Relaxed structures from a DFT study of an O vacancy holding one H in amorphous InGaZnO4

They can include metastable forms and reference structures, such as a clean host or a free molecule. Learned potentials proposed many of the starting structures, and made any amorphous part.

A periodic cell (24 Ga, 1 H, 24 In, 95 O and 24 Zn atoms, charge +1), relaxed in r2SCAN:
168
Lattice="12.855 0 0 0 12.855 0 0 0 12.855" pbc="T T T"
O 11.171 8.71 0.053
O 5.406 7.5 0.177
O 3.045 9.984 0.245
In 3.021 7.956 0.443
O 8.27 7.281 0.57
O 0.971 7.751 0.582
O 0.842 3.91 1.033
In 7.932 11.518 1.001
Ga 5.838 0.753 1.124
Zn 11.292 10.397 1.084
O 0.277 11.092 1.091
Zn 7.979 3.347 1.152
In 5.129 5.721 1.345
Ga 6.644 8.487 1.348
Zn 4.31 11.053 1.291
Zn 0.613 0.376 1.448
Ga 10.258 1.031 1.481
In 11.68 4.085 1.476
Zn 2.465 2.957 1.598
O 11.312 6.071 1.552
O 9.87 2.869 1.743
O 4.342 1.7 1.838
Zn 9.524 6.613 1.91
O 6.667 4.538 1.973
Zn 12.765 7.125 2.034
O 6.076 12.008 2.048
O 7.002 1.888 2.127
O 3.507 6.883 2.135
O 2.659 11.968 2.104
O 5.196 9.483 2.17
O 11.782 0.56 2.377
O 7.827 9.778 2.352
O 9.071 12.78 2.407
O 3.713 4.244 2.57
O 1.55 1.596 2.845
O 6.308 7.073 2.814
In 1.384 10.502 2.848
O 10.598 10.473 2.963
In 5.506 3.059 3.103
O 8.965 5.191 3.331
O 0.365 8.57 3.258
In 3.332 0.603 3.392
Ga 2.959 5.635 3.43
O 9.971 7.799 3.429
Zn 4.634 8.136 3.53
Ga 9.162 9.417 3.543
Zn 7.932 0.92 3.644
O 11.806 3.784 3.605
O 1.162 6.06 3.637
Ga 7.16 5.632 3.716
In 6.253 10.751 3.722
Zn 10.841 12.33 3.826
Zn 9.892 3.119 3.89
O 2.801 9.32 3.867
Zn 11.786 9.432 4.169
In 0.029 1.859 4.32
O 0.002 11.206 4.317
Ga 1.741 7.869 4.398
O 4.398 11.976 4.507
O 4.439 1.979 4.637
O 6.01 4.48 4.628
Ga 0.047 4.901 4.612
O 10.862 1.422 4.694
O 8.23 2.529 4.688
O 3.455 6.86 4.777
In 9.892 6.299 4.894
O 7.062 12.498 4.897
O 5.441 9.301 5.041
O 8.171 9.811 5.033
O 1.066 3.546 5.291
Zn 3.735 10.325 5.296
O 7.809 6.648 5.377
O 11.849 6.04 5.558
In 5.359 0.475 5.838
O 11.008 8.895 5.815
O 10.088 11.9 5.81
O 0.823 0.655 5.879
Zn 4.792 3.625 5.877
Ga 0.621 11.724 5.975
Zn 8.193 11.496 6.11
O 1.257 8.053 6.153
In 7.008 8.493 6.239
O 2.23 10.949 6.381
Zn 10.495 0.931 6.526
O 9.531 4.883 6.547
O 3.461 4.689 6.642
In 7.84 2.878 6.656
Zn 12.308 7.699 6.676
Ga 10.742 10.449 6.746
In 3.898 6.733 6.91
O 5.765 2.289 6.972
Ga 1.868 3.811 6.971
Ga 7.957 5.793 7.133
Ga 2.025 9.351 7.221
O 5.942 6.897 7.275
O 12.399 10.986 7.335
O 8.689 1.104 7.416
O 3.885 9.029 7.373
Zn 11.339 5.207 7.536
O 7.082 10.388 7.509
O 11.765 1.834 7.658
O 0.572 4.853 7.75
O 4.687 12.676 7.685
Zn 0.778 1.155 7.83
O 2.412 2.275 7.848
O 8.323 7.386 8.028
O 7.401 4.313 8.138
O 11.512 7.048 8.245
O 9.698 10.087 8.184
In 5.102 10.708 8.241
In 4.354 1.861 8.558
O 2.83 6.801 8.689
O 1.288 9.191 8.842
Zn 6.68 7.239 9.097
In 9.987 8.093 9.136
Ga 8.576 1.073 9.241
Ga 11.425 2.681 9.219
Ga 8.211 10.662 9.165
O 0.964 12.544 9.212
O 11.232 4.503 9.383
In 1.13 5.903 9.437
In 12.677 10.569 9.473
Zn 2.727 12.062 9.661
O 6.916 1.654 9.849
In 3.13 8.583 9.795
O 3.775 10.541 9.827
O 4.722 3.465 9.914
O 9.809 2.185 9.965
H 11.352 9.271 9.958
O 6.472 11.143 9.95
O 8.929 12.255 9.999
O 5.371 8.206 10.139
O 0.038 2.132 10.189
In 6.789 3.807 10.159
O 4.036 0.653 10.284
O 8.398 9.143 10.304
O 6.656 5.918 10.607
O 1.866 4.454 10.757
O 11.762 12.011 10.817
Ga 0.251 0.424 10.948
Ga 11.152 5.526 10.921
O 12.653 6.643 10.927
In 6.034 0.043 10.98
O 9.739 6.719 10.964
Zn 6.341 9.534 11.098
Ga 3.54 3.919 11.256
O 0.701 9.66 11.329
Ga 5.034 6.699 11.365
O 3.195 7.238 11.371
Ga 10.093 12.322 11.482
O 1.91 12.344 11.663
Zn 9.771 2.809 11.802
In 0.609 3.227 11.928
Zn 8.18 5.924 11.936
Ga 3.243 0.749 12.025
O 8.112 3.913 12.027
Ga 12.715 8.148 12.034
O 11.32 4.068 12.125
In 9.206 8.832 12.234
O 4.606 5.028 12.259
O 2.887 2.509 12.363
O 10.075 0.994 12.509
O 0.266 1.249 12.639
Ga 1.492 10.754 12.555
O 7.202 0.32 12.669
O 4.636 12.666 12.728
O 7.174 9.73 12.765
O 9.713 11.004 12.76

A periodic cell (24 Ga, 1 H, 24 In, 95 O and 24 Zn atoms, charge +1), relaxed in HSE06:
168
Lattice="12.855 0 0 0 12.855 0 0 0 12.855" pbc="T T T"
O 11.158 8.711 0.041
O 5.426 7.495 0.174
O 3 9.952 0.295
In 2.984 7.929 0.415
O 0.95 7.703 0.55
O 8.278 7.285 0.551
O 0.815 3.892 1.026
In 7.926 11.515 1.008
Ga 5.834 0.741 1.138
Zn 11.284 10.398 1.088
O 0.275 11.078 1.104
Zn 7.966 3.351 1.158
In 5.142 5.737 1.338
Ga 6.647 8.494 1.342
Zn 4.294 11.043 1.29
Zn 0.586 0.377 1.455
Ga 10.226 1.028 1.474
In 11.667 4.084 1.478
Zn 2.441 2.96 1.605
O 11.304 6.056 1.601
O 9.866 2.869 1.746
O 4.335 1.689 1.84
Zn 9.515 6.623 1.913
O 6.643 4.534 1.969
Zn 12.773 7.117 2.032
O 6.978 1.895 2.14
O 3.514 6.885 2.103
O 2.65 11.971 2.109
O 6.08 12.005 2.059
O 5.208 9.488 2.164
O 11.745 0.537 2.34
O 7.822 9.782 2.357
O 9.042 12.789 2.405
O 3.695 4.249 2.564
O 6.307 7.065 2.821
In 1.389 10.504 2.847
O 1.538 1.591 2.866
O 10.58 10.473 2.968
In 5.474 3.065 3.083
O 8.947 5.2 3.334
O 0.37 8.575 3.252
In 3.326 0.603 3.379
Ga 2.957 5.655 3.402
O 9.944 7.804 3.44
Zn 4.63 8.146 3.513
O 11.821 3.775 3.602
O 1.168 6.065 3.617
Ga 9.149 9.421 3.554
Zn 7.896 0.915 3.651
Ga 7.151 5.624 3.731
In 6.244 10.748 3.719
Zn 10.853 12.336 3.819
Zn 9.922 3.081 3.908
O 2.794 9.319 3.854
Zn 11.792 9.452 4.152
O 0.011 11.22 4.306
In 0.062 1.876 4.362
Ga 1.734 7.879 4.399
O 4.377 11.983 4.496
O 4.432 1.972 4.625
O 6.01 4.448 4.613
Ga 0.049 4.914 4.589
O 10.913 1.407 4.7
O 8.269 2.498 4.729
O 3.441 6.865 4.759
In 9.905 6.291 4.87
O 7.028 12.493 4.916
O 5.437 9.308 5.027
O 8.147 9.79 5.039
O 1.049 3.572 5.316
Zn 3.726 10.326 5.282
O 7.819 6.614 5.412
O 11.874 6.085 5.502
In 5.314 0.464 5.832
O 11.026 8.937 5.802
O 10.068 11.901 5.819
O 0.84 0.654 5.892
Zn 4.774 3.625 5.862
Ga 0.615 11.728 5.97
Zn 8.175 11.474 6.107
O 1.269 8.069 6.157
In 6.984 8.47 6.228
O 2.215 10.947 6.354
Zn 10.49 0.931 6.529
O 9.638 4.918 6.539
O 3.456 4.704 6.635
In 7.773 2.81 6.665
Zn 12.3 7.718 6.651
Ga 10.745 10.464 6.755
In 3.867 6.749 6.886
O 5.721 2.276 6.978
Ga 1.869 3.833 6.983
Ga 8.087 5.76 7.144
Ga 2.027 9.372 7.225
O 5.876 6.961 7.253
O 12.395 11.015 7.344
O 8.688 1.102 7.438
O 3.883 9.072 7.383
Zn 11.394 5.236 7.548
O 7.073 10.371 7.521
O 11.77 1.824 7.667
O 4.675 12.675 7.681
Zn 0.784 1.148 7.842
O 0.599 4.883 7.783
O 2.409 2.295 7.855
O 7.438 4.293 8.105
O 8.305 7.35 8.053
O 11.49 7.087 8.223
O 9.684 10.071 8.171
In 5.118 10.724 8.247
In 4.326 1.849 8.569
O 2.823 6.829 8.669
O 1.336 9.258 8.866
Zn 6.626 7.177 9.053
In 9.968 8.091 9.129
Ga 11.431 2.68 9.218
Ga 8.222 10.662 9.166
O 0.984 12.545 9.232
Ga 8.594 1.069 9.258
O 11.238 4.496 9.377
In 1.184 5.898 9.475
In 12.679 10.576 9.48
Zn 2.738 12.032 9.702
In 3.179 8.591 9.765
O 3.825 10.536 9.848
O 6.94 1.652 9.87
O 4.734 3.439 9.929
H 11.353 9.294 9.933
O 9.82 2.189 9.964
O 6.495 11.166 9.955
O 8.955 12.251 9.996
In 6.797 3.792 10.147
O 5.394 8.193 10.149
O 0.033 2.134 10.202
O 4.05 0.649 10.297
O 8.423 9.158 10.315
O 6.643 5.884 10.589
O 1.885 4.442 10.78
O 11.771 12.021 10.821
Ga 0.265 0.423 10.945
Ga 11.165 5.524 10.9
O 12.66 6.645 10.902
O 9.752 6.71 10.943
In 6.039 0.048 10.991
Zn 6.365 9.539 11.082
Ga 3.559 3.902 11.276
O 3.21 7.255 11.348
O 0.67 9.669 11.343
Ga 5.045 6.701 11.369
Ga 10.104 12.322 11.488
O 1.926 12.324 11.675
Zn 9.777 2.819 11.796
In 0.606 3.224 11.929
Zn 8.188 5.927 11.902
Ga 3.245 0.739 12.037
O 8.11 3.911 12.02
Ga 12.697 8.147 12.019
O 11.328 4.08 12.124
In 9.2 8.845 12.24
O 4.596 5.043 12.265
O 2.904 2.499 12.372
O 10.067 0.997 12.505
O 0.315 1.245 12.629
Ga 1.477 10.745 12.566
O 7.187 0.309 12.681
O 4.638 12.659 12.734
O 7.184 9.732 12.766
O 9.707 11.014 12.768

A periodic cell (24 Ga, 24 In, 96 O and 24 Zn atoms), relaxed in r2SCAN:
168
Lattice="12.855 0 0 0 12.855 0 0 0 12.855" pbc="T T T"
O 5.467 7.538 0.15
O 0.733 7.7 0.309
O 11.187 8.715 0.311
In 2.736 7.839 0.405
O 8.268 7.366 0.514
O 2.791 9.897 0.646
O 0.869 3.93 1.002
In 7.963 11.542 0.986
Ga 5.865 0.766 1.126
Zn 7.993 3.392 1.139
Zn 11.279 10.51 1.131
O 0.252 11.187 1.054
In 5.138 5.796 1.323
Ga 6.69 8.541 1.29
Zn 4.311 11.055 1.298
Zn 0.649 0.412 1.44
Ga 10.291 1.081 1.466
In 11.718 4.142 1.453
O 11.167 6.06 1.506
Zn 2.489 2.997 1.586
O 9.889 2.909 1.718
Zn 12.298 7.535 1.708
O 4.378 1.719 1.821
O 6.662 4.578 1.944
Zn 9.399 6.603 1.89
O 7.031 1.927 2.111
O 3.463 6.9 2.089
O 2.686 12.071 2.068
O 6.153 12.059 2.078
O 5.252 9.54 2.163
O 7.885 9.802 2.345
O 11.813 0.622 2.377
O 9.11 12.818 2.396
O 3.744 4.268 2.56
In 1.495 10.477 2.699
O 1.573 1.653 2.836
O 6.303 7.107 2.804
O 10.625 10.533 3.021
In 5.529 3.093 3.08
O 0.364 8.581 3.101
O 8.925 5.191 3.322
In 3.346 0.651 3.394
O 9.966 7.788 3.389
Ga 3.015 5.65 3.454
Zn 4.633 8.188 3.49
Zn 7.926 0.935 3.622
O 11.814 3.797 3.579
Ga 9.213 9.424 3.552
Ga 7.136 5.67 3.719
O 1.241 6.041 3.735
In 6.306 10.762 3.715
Zn 10.781 12.396 3.81
Zn 9.892 3.141 3.855
O 2.809 9.313 3.855
Zn 11.918 9.535 4.162
In 0.027 1.856 4.292
Ga 1.706 7.856 4.293
O 0.164 11.203 4.257
O 4.407 12.007 4.494
O 4.475 2.002 4.624
O 6.018 4.497 4.628
Ga 0.065 4.9 4.597
O 10.857 1.427 4.689
O 8.241 2.538 4.666
O 3.546 6.904 4.746
In 9.89 6.29 4.858
O 7.088 12.512 4.899
O 5.457 9.348 5.047
O 8.192 9.824 5.026
O 1.038 3.518 5.297
Zn 3.738 10.352 5.266
O 7.818 6.681 5.355
O 11.829 6.008 5.548
O 11.044 8.945 5.743
In 5.381 0.487 5.832
O 10.098 11.909 5.835
O 0.841 0.658 5.855
Zn 4.806 3.627 5.877
Ga 0.676 11.723 5.943
O 1.233 8.092 6.052
Zn 8.209 11.505 6.112
In 7.022 8.509 6.227
O 2.28 10.97 6.412
Zn 10.512 0.929 6.528
O 9.476 4.851 6.501
In 7.885 2.922 6.637
O 3.449 4.705 6.579
Zn 12.304 7.704 6.62
Ga 10.773 10.451 6.75
Ga 1.88 3.796 6.95
In 3.924 6.746 6.877
O 5.795 2.301 6.963
Ga 7.934 5.816 7.12
Ga 2.02 9.337 7.168
O 5.969 6.895 7.264
O 12.435 11.003 7.32
O 8.706 1.135 7.405
O 3.882 9.015 7.376
Zn 11.334 5.194 7.502
O 7.13 10.385 7.512
O 11.793 1.815 7.642
O 0.576 4.812 7.75
O 4.74 12.672 7.686
Zn 0.814 1.15 7.807
O 2.464 2.266 7.82
O 8.34 7.4 8.01
O 7.402 4.331 8.138
O 11.476 7.04 8.151
O 9.802 10.078 8.244
In 5.119 10.692 8.244
In 4.403 1.854 8.564
O 2.854 6.791 8.662
O 1.221 9.128 8.758
Zn 6.71 7.277 9.101
Ga 8.581 1.067 9.226
Ga 11.437 2.662 9.198
In 10.015 8.052 9.164
Ga 8.248 10.632 9.165
O 1.005 12.57 9.206
O 11.142 4.468 9.321
In 1.166 5.88 9.411
In 12.655 10.54 9.482
Zn 2.752 12.074 9.673
O 6.93 1.66 9.838
In 3.071 8.597 9.761
O 3.767 10.534 9.815
O 4.753 3.468 9.912
O 6.482 11.145 9.93
O 9.852 2.115 9.978
O 8.936 12.246 9.991
O 5.363 8.233 10.108
O 0.069 2.155 10.159
In 6.813 3.83 10.152
O 4.08 0.656 10.305
O 8.33 9.105 10.291
O 11.292 9.13 10.473
O 6.656 5.942 10.597
O 1.912 4.44 10.739
O 12.655 6.585 10.822
O 11.799 12.048 10.78
Ga 0.299 0.443 10.915
Ga 11.164 5.49 10.87
In 6.069 0.031 10.976
O 9.746 6.671 10.968
Zn 6.379 9.519 11.09
O 0.906 9.7 11.234
Ga 3.58 3.922 11.258
Ga 5.041 6.756 11.36
O 3.203 7.279 11.353
Ga 10.134 12.351 11.451
Ga 12.522 8.302 11.726
O 1.97 12.344 11.673
Zn 9.784 2.821 11.787
In 0.631 3.242 11.905
Zn 8.172 5.968 11.926
O 8.127 3.93 12.008
Ga 3.29 0.746 12.057
O 11.356 4.047 12.087
O 4.6 5.078 12.249
In 9.348 8.883 12.155
O 2.943 2.511 12.371
O 10.104 1.01 12.502
O 0.318 1.262 12.608
Ga 1.481 10.778 12.556
O 7.214 0.361 12.661
O 7.195 9.814 12.747
O 9.751 11.046 12.741
O 4.658 12.602 12.748

A periodic cell (24 Ga, 1 H, 24 In, 95 O and 24 Zn atoms, charge -1), relaxed in r2SCAN:
168
Lattice="12.855 0 0 0 12.855 0 0 0 12.855" pbc="T T T"
O 4.488 12.646 0.098
O 5.794 7.701 0.173
O 0.689 7.365 0.324
O 8.531 6.93 0.393
In 2.62 7.853 0.365
O 11.246 8.653 0.479
O 2.4 9.9 0.738
Ga 6.287 9.333 0.807
In 8.072 11.843 0.806
O 1.013 3.987 0.964
Zn 7.859 3.343 1.11
Zn 11.247 10.52 1.141
O 0.095 11.396 1.102
Zn 3.851 11.182 1.231
Ga 5.784 0.764 1.282
In 5.39 5.998 1.415
Zn 0.806 0.57 1.46
In 11.858 3.857 1.545
O 8.071 9.561 1.469
Ga 10.267 1.304 1.611
Zn 2.668 3.07 1.555
O 9.719 3.078 1.806
O 11.281 5.786 1.806
Zn 12.341 7.304 1.811
O 12.036 1.587 1.878
Zn 9.462 6.299 1.918
O 3.535 6.998 1.998
O 4.369 1.628 2.124
O 6.704 4.582 2.102
O 5.058 9.838 2.074
O 6.526 12.14 2.189
O 7.01 1.945 2.27
O 2.424 12.179 2.252
O 9.274 0.023 2.458
O 3.841 4.34 2.624
In 1.268 10.472 2.689
O 1.616 1.871 2.875
O 10.401 10.443 2.92
O 0.232 8.533 3.129
Ga 8.905 9.333 3.12
In 5.499 3.101 3.218
O 6.09 6.954 3.223
O 9.868 7.806 3.239
Ga 2.982 5.734 3.326
Zn 4.509 8.257 3.364
In 3.156 0.742 3.648
O 8.949 5.269 3.56
O 1.189 6.048 3.571
Zn 7.949 0.905 3.681
O 11.757 3.734 3.744
Zn 9.747 3.496 3.845
O 2.647 9.338 3.771
In 6.068 10.972 3.794
Zn 10.643 12.103 3.929
Ga 7.141 5.621 3.957
Zn 11.603 9.333 4.036
O 12.689 11.131 4.159
In 0.041 1.922 4.283
Ga 1.607 7.864 4.316
O 7.81 9.835 4.473
O 4.317 12.066 4.544
Ga 0.068 4.934 4.556
O 11.162 0.913 4.673
O 3.359 6.94 4.702
O 4.373 2.097 4.815
O 8.693 2.289 4.873
O 6.368 4.19 4.903
O 5.181 9.358 4.85
In 9.99 6.598 4.952
O 6.991 12.637 5.032
Zn 3.564 10.361 5.209
O 1.039 3.57 5.319
O 11.978 6.168 5.465
O 7.867 6.704 5.504
O 1.088 0.614 5.65
O 10.903 8.699 5.705
Ga 0.499 11.738 5.757
O 9.887 11.663 5.838
In 5.249 0.535 5.954
Zn 4.856 3.697 6.038
In 6.709 8.433 5.958
O 1.265 8.114 6.132
Zn 8.035 11.347 6.106
O 2.11 11.004 6.249
Zn 10.422 0.815 6.452
O 9.791 5.049 6.498
In 7.785 2.721 6.638
O 3.465 4.764 6.625
Zn 12.356 7.705 6.705
Ga 10.691 10.247 6.709
In 3.694 6.856 6.813
Ga 1.916 3.823 6.933
O 6.8 10.227 7.027
O 5.753 2.283 7.122
O 5.725 6.949 7.112
O 12.36 10.913 7.114
Ga 8.219 5.716 7.172
Ga 1.931 9.49 7.206
O 3.777 9.113 7.39
O 8.733 1.017 7.484
Zn 11.522 5.208 7.506
Zn 0.924 1.046 7.628
O 11.846 1.554 7.623
O 0.704 4.953 7.715
O 4.454 12.727 7.744
O 2.434 2.297 7.84
O 7.56 4.229 8.069
O 9.602 9.717 8.071
O 8.228 7.213 8.182
In 5.25 10.82 8.211
O 11.565 7.065 8.263
In 4.336 1.872 8.71
O 2.912 6.85 8.742
Zn 6.443 7.058 8.897
O 1.351 9.398 8.894
O 1.05 12.557 9.14
Ga 11.468 2.437 9.16
O 11.363 4.256 9.205
In 9.897 7.75 9.241
Ga 8.559 0.894 9.308
In 1.323 5.815 9.473
In 12.619 10.658 9.488
O 6.662 11.489 9.644
In 3.304 8.7 9.655
Ga 9.973 10.564 9.664
Zn 2.83 12.03 9.65
O 6.94 1.566 9.883
O 4.822 3.534 9.928
O 4 10.611 9.854
O 9.856 2.049 9.976
In 6.892 3.714 10.088
O 5.639 8.344 10.095
O 9.303 12.243 10.163
O 0.046 2.116 10.306
O 3.987 0.708 10.447
O 6.616 5.864 10.514
O 8.86 9.234 10.615
Zn 6.903 9.796 10.563
O 9.712 6.178 10.662
O 2.144 4.383 10.767
Ga 11.242 5.23 10.76
H 11.184 8.275 10.798
Ga 0.623 0.461 10.891
O 12.745 6.301 10.876
In 5.939 12.731 11.105
O 0.517 9.571 11.337
O 12.139 12.178 11.333
Ga 3.841 4.03 11.415
Ga 5.227 6.953 11.399
O 3.41 7.567 11.387
O 2.057 12.081 11.576
Ga 10.402 12.525 11.649
Zn 9.751 2.824 11.759
Zn 8.185 5.789 11.775
Ga 12.445 8.024 11.828
In 0.712 3.378 11.88
O 8.052 3.794 11.993
O 11.406 3.916 12.117
Ga 3.172 0.881 12.184
O 4.677 5.369 12.364
O 6.677 10.576 12.361
O 1.312 1.357 12.511
Ga 1.137 10.794 12.504
O 3.593 2.669 12.622
In 9.305 8.752 12.616
O 7.035 0.615 12.713
O 9.958 1.098 12.659
O 9.817 11.105 12.753

A periodic cell (24 Ga, 1 H, 24 In, 95 O and 24 Zn atoms, charge -1), relaxed in HSE06:
168
Lattice="12.855 0 0 0 12.855 0 0 0 12.855" pbc="T T T"
O 4.503 12.654 0.083
O 5.83 7.668 0.181
O 0.689 7.343 0.301
O 8.592 6.947 0.363
In 2.605 7.851 0.355
O 11.263 8.674 0.485
O 2.398 9.887 0.739
Ga 6.32 9.288 0.838
In 8.056 11.821 0.817
O 0.991 3.953 0.965
Zn 7.845 3.348 1.099
O 0.112 11.395 1.118
Zn 11.252 10.534 1.16
Zn 3.871 11.164 1.205
Ga 5.787 0.758 1.283
In 5.353 5.985 1.401
Zn 0.782 0.569 1.46
O 8.097 9.548 1.494
Ga 10.248 1.313 1.605
Zn 2.652 3.062 1.557
In 11.848 3.852 1.552
O 9.705 3.084 1.802
O 11.298 5.778 1.838
Zn 12.35 7.307 1.797
O 12.015 1.596 1.859
Zn 9.483 6.32 1.918
O 3.512 6.992 1.983
O 4.367 1.636 2.101
O 6.672 4.582 2.065
O 5.076 9.825 2.07
O 6.518 12.136 2.193
O 2.457 12.155 2.245
O 6.99 1.949 2.266
O 9.265 0.034 2.459
O 3.813 4.339 2.625
In 1.292 10.471 2.693
O 1.603 1.823 2.895
O 10.413 10.454 2.943
O 0.247 8.537 3.119
Ga 8.922 9.345 3.145
In 5.486 3.114 3.193
O 6.065 6.949 3.186
Ga 2.973 5.74 3.326
O 9.865 7.811 3.257
Zn 4.503 8.255 3.364
O 8.921 5.284 3.55
In 3.185 0.726 3.607
O 1.185 6.045 3.591
Zn 7.94 0.923 3.682
O 11.753 3.717 3.744
Zn 9.731 3.509 3.843
O 2.651 9.332 3.778
In 6.063 10.969 3.792
Ga 7.117 5.638 3.936
Zn 10.636 12.119 3.944
Zn 11.632 9.346 4.043
O 12.723 11.129 4.162
In 0.044 1.915 4.311
Ga 1.607 7.863 4.318
Ga 0.047 4.93 4.549
O 7.807 9.849 4.477
O 4.321 12.064 4.546
O 11.152 0.932 4.679
O 3.351 6.934 4.707
O 4.382 2.079 4.786
O 5.196 9.359 4.846
O 8.64 2.328 4.876
O 6.314 4.224 4.851
In 9.963 6.594 4.947
O 6.984 12.636 5.03
Zn 3.57 10.352 5.217
O 1.015 3.571 5.325
O 11.941 6.147 5.46
O 7.842 6.723 5.489
O 1.053 0.601 5.686
O 10.892 8.715 5.696
Ga 0.517 11.717 5.769
In 5.252 0.543 5.933
O 9.893 11.665 5.859
Zn 4.851 3.69 6.012
In 6.688 8.437 5.977
O 1.223 8.123 6.113
Zn 8.034 11.331 6.075
O 2.122 10.987 6.272
Zn 10.449 0.801 6.476
O 9.756 5.069 6.493
O 3.458 4.755 6.612
In 7.788 2.706 6.669
Zn 12.322 7.695 6.684
Ga 10.697 10.245 6.719
In 3.707 6.835 6.818
Ga 1.907 3.829 6.926
O 6.795 10.225 7.037
O 5.748 2.287 7.108
O 5.731 6.936 7.117
O 12.366 10.899 7.116
Ga 8.182 5.728 7.154
Ga 1.924 9.458 7.201
O 3.752 9.04 7.355
O 8.752 1.037 7.502
Zn 11.496 5.219 7.507
Zn 0.922 1.035 7.649
O 11.851 1.553 7.647
O 0.709 4.963 7.712
O 4.497 12.747 7.731
O 2.428 2.306 7.841
O 7.545 4.233 8.061
O 9.617 9.72 8.087
O 11.529 7.075 8.249
O 8.216 7.216 8.174
In 5.293 10.87 8.229
In 4.319 1.88 8.69
O 2.931 6.814 8.756
Zn 6.443 7.059 8.909
O 1.359 9.379 8.894
Ga 11.485 2.443 9.175
O 11.389 4.256 9.2
In 9.877 7.752 9.228
O 1.048 12.543 9.166
Ga 8.595 0.908 9.322
In 1.332 5.796 9.467
In 12.637 10.637 9.491
In 3.319 8.677 9.622
Ga 9.999 10.563 9.676
O 6.657 11.506 9.695
Zn 2.832 12.02 9.682
O 3.991 10.587 9.778
O 6.979 1.586 9.895
O 4.825 3.509 9.936
O 9.876 2.066 9.982
In 6.887 3.729 10.084
O 5.655 8.348 10.104
O 9.34 12.251 10.158
O 0.048 2.102 10.326
O 3.996 0.712 10.435
O 6.608 5.86 10.52
O 9.717 6.169 10.621
O 8.883 9.246 10.626
Zn 6.906 9.805 10.601
Ga 11.258 5.248 10.738
O 2.127 4.374 10.776
O 12.75 6.329 10.833
H 11.161 8.276 10.826
Ga 0.618 0.445 10.906
In 5.958 12.809 11.092
O 0.521 9.577 11.345
Ga 3.83 4.028 11.407
Ga 5.23 6.965 11.406
O 3.435 7.623 11.397
O 12.139 12.173 11.368
O 2.068 12.075 11.589
Ga 10.405 12.53 11.666
Zn 9.762 2.843 11.761
Zn 8.203 5.8 11.759
Ga 12.452 8.032 11.819
In 0.708 3.36 11.887
O 8.052 3.804 11.975
O 11.42 3.943 12.105
Ga 3.179 0.88 12.182
O 4.645 5.381 12.346
O 6.707 10.534 12.405
O 1.322 1.343 12.511
Ga 1.14 10.794 12.515
O 3.579 2.67 12.609
In 9.333 8.774 12.619
O 7.044 0.598 12.723
O 9.958 1.112 12.654
O 9.813 11.123 12.777
